Relaxed point defects in TiSiRu2 (Fm-3m)

Each is one defect in a periodic cell, named by the atoms that it adds and removes. Nearby atoms may have rearranged, and its site needn't be the most stable one. Unless it was free, the lattice is the bulk crystal's, which may come from another functional.

One interstitial H atom (HRu16Si8Ti8), relaxed in r2SCAN with the lattice free:
33
Lattice="0.027 -6.0119 -5.9617 -0.027 -6.012 5.9617 -5.9347 0 -5.9347" pbc="T T T"
Si -5.888 -6 -8.935
Ti -2.94 -6 -8.898
Ru -4.448 -7.501 -7.419
Ru -4.448 -4.499 -7.419
Ti -2.958 -8.979 -5.93
Si -2.958 -6 -5.93
Ti 0.01 -6 -5.948
Ti -2.958 -3.021 -5.93
Ru -4.462 -10.498 -4.426
Ru -4.455 -7.5 -4.433
Ru -1.469 -7.501 -4.44
Ru -4.455 -4.5 -4.433
Ru -1.469 -4.499 -4.44
Ru -4.462 -1.502 -4.426
Si -2.975 -9.022 -2.954
Ti -2.967 -6 -2.952
Si -2.975 -2.978 -2.954
Ru -1.486 -10.541 -1.467
Ru -1.478 -7.637 -1.475
Ru -1.478 -4.363 -1.475
Ru -1.486 -1.46 -1.467
Ru -4.455 -7.499 -1.443
Ru -4.455 -4.501 -1.443
H -1.727 -6 -1.226
Si 0 -9.022 0.021
Ti -0.001 -6 0.013
Si 0 -2.978 0.021
Si -3.086 -6 0.133
Ru -1.51 -7.499 1.502
Ru -1.51 -4.501 1.502
Ti -0.015 -8.975 2.996
Si -0.016 -6 2.998
Ti -0.015 -3.025 2.996
